Relaxed structures from a DFT study of an interstitial O2 molecule in amorphous In-Ga-Zn oxide (In:Ga:Zn = 2:1:3)

They can include metastable forms and reference structures, such as a clean host or a free molecule. Learned potentials proposed many of the starting structures, and made any amorphous part.

A periodic cell (Ga12In24O92Zn36, charge -2), relaxed in HSE06:
164
Lattice="12.5601 0 0 0 12.5601 0 0 0 12.5601" pbc="T T T"
O 3.088 0.592 0.098
O 12.5 1.201 0.315
O 0.932 10.952 0.255
O 5.553 2.188 0.424
In 8.482 2.656 0.4
Zn 10.63 4.995 0.413
In 9.233 9.673 0.421
O 8.732 4.884 0.538
O 4.381 7.051 0.501
Ga 6.039 0.442 0.679
Zn 2.991 8.402 0.81
In 3.508 2.584 1.04
O 7.749 0.753 1.136
O 10.214 11.651 1.095
Zn 12.253 7.769 1.166
O 7.119 9.941 1.205
O 10.193 1.788 1.335
O 1.326 3.272 1.345
In 3.069 11.32 1.292
O 11.875 5.901 1.51
O 6.835 6.533 1.606
O 3.629 4.713 1.653
Zn 12.157 11.273 1.707
In 1.586 5.386 1.767
O 1.568 7.509 1.878
O 5.2 11.899 1.879
Ga 9.13 0.249 2.22
In 12.349 2.091 2.223
Zn 4.96 5.973 2.327
Zn 7.432 8.229 2.328
O 9.328 8.769 2.284
O 7.913 3.29 2.44
Ga 7.801 5.146 2.372
O 12.223 9.414 2.366
O 3.29 9.52 2.623
Ga 6.44 10.851 2.852
O 2.553 12.45 2.876
O 12.198 0.14 2.984
O 4.362 2.273 2.988
Zn 10.968 5.711 3.242
O 11.335 3.705 3.347
O 9.046 6.065 3.33
Zn 6.114 3.078 3.425
Ga 10.746 8.941 3.408
O 8.057 11.587 3.374
Zn 4.263 0.397 3.505
In 1.45 9.031 3.507
O 6.223 5.006 3.699
Zn 9.476 3.045 3.755
O 6.392 9.197 3.757
O 9.428 1.075 3.884
Zn 2.943 3.299 3.913
O 1.676 4.874 3.887
O 1.252 2.152 4.017
O 4.181 6.827 3.973
O 11.395 7.399 4.116
Zn 4.456 8.787 4.064
Zn 10.83 12.37 4.322
In 1.271 0.046 4.525
O 10.574 10.408 4.512
O 5.575 11.97 4.468
O 0.994 10.571 4.725
Zn 2.477 6.338 4.777
Zn 8.701 10.244 4.789
O 6.997 2.443 5.03
In 0.177 3.666 5.003
In 7.381 0.368 5.146
In 8.448 6.282 5.287
O 1.638 7.938 5.333
O 9.225 4.266 5.374
O 4.143 3.601 5.529
In 5.081 5.577 5.523
O 8.699 8.432 5.616
Zn 12.325 7.456 5.793
O 2.883 0.273 5.934
O 11.966 12.447 5.867
O 4.558 9.217 6.005
Zn 12.134 10.482 6.016
O 6.617 6.773 6.1
O 12.3 5.546 6.17
In 6.641 8.92 6.205
O 7.583 11.027 6.18
Zn 4.705 12.017 6.234
O 11.393 2.807 6.345
Zn 8.412 2.782 6.352
Zn 3.033 2.192 6.511
O 8.864 0.902 6.626
Zn 5.707 2.937 6.583
O 1.448 3.363 6.687
O 5.8 1.072 6.844
Zn 10.783 1.07 6.798
O 3.367 6.222 6.788
O 11.569 8.842 6.948
In 10.573 4.551 7.106
In 2.974 8.446 7.206
O 9.29 6.243 7.292
Zn 9.732 8.227 7.305
In 1.369 5.323 7.547
O 1.733 10.105 7.656
Zn 8.412 11.835 7.745
O 5.823 4.561 7.783
O 8.703 3.554 8.136
In 2.407 12.04 8.12
O 7.114 9.23 8.193
O 4.608 11.655 8.191
O 2.788 1.574 8.305
O 0.436 0.238 8.362
In 0.527 2.363 8.361
O 1.354 7.294 8.388
Zn 0.317 8.988 8.413
O 10.195 11.37 8.501
Zn 4.152 5.263 8.629
In 7.782 5.377 8.639
Zn 5.732 0.712 8.704
O 12.042 4.307 8.668
O 10.777 1.621 8.82
Zn 5.487 10.105 8.845
O 2.395 4.424 9.087
O 3.925 8.899 9.121
O 7.613 0.315 9.212
O 9.521 8.522 9.267
Ga 11.454 12.533 9.265
In 8.86 2.023 9.587
Zn 3.091 2.695 9.833
O 6.883 6.796 9.849
Ga 10.251 10.133 9.841
Ga 7.71 8.532 9.9
O 12.054 9.774 9.949
O 4.978 1.842 10.124
O 9.445 5.528 10.119
Ga 11.19 4.955 10.157
O 3.7 6.318 10.242
Zn 5.024 7.686 10.273
O 2.635 11.758 10.297
O 1.083 2.075 10.411
In 1.587 6.72 10.442
O 11.987 6.577 10.537
O 6.255 9.453 10.57
Zn 3.018 9.839 10.59
Zn 10.231 7.367 10.836
Zn 4.215 0.186 11.039
O 7.638 2.96 11.035
Zn 7.877 12.146 11.026
O 11.712 12.135 11.02
O 9.014 10.575 11.113
Ga 5.808 3.016 11.319
O 9.317 1.02 11.413
O 1.67 8.599 11.426
In 1.202 0.226 11.53
O 11.455 3.896 11.646
O 3.244 3.352 11.679
O 5.744 4.794 11.699
O 8.529 7.906 11.742
Ga 0.162 9.667 11.665
O 5.991 12.059 11.666
In 0.978 3.534 11.84
Zn 3.817 5.278 12.005
In 7.243 6.215 12.035
O 1.644 5.519 12.154
O 5.425 7.666 12.271
Ga 10.796 0.567 12.418
O 11.237 8.794 12.383
Zn 5.784 9.889 12.371
O 3.818 9.995 12.436
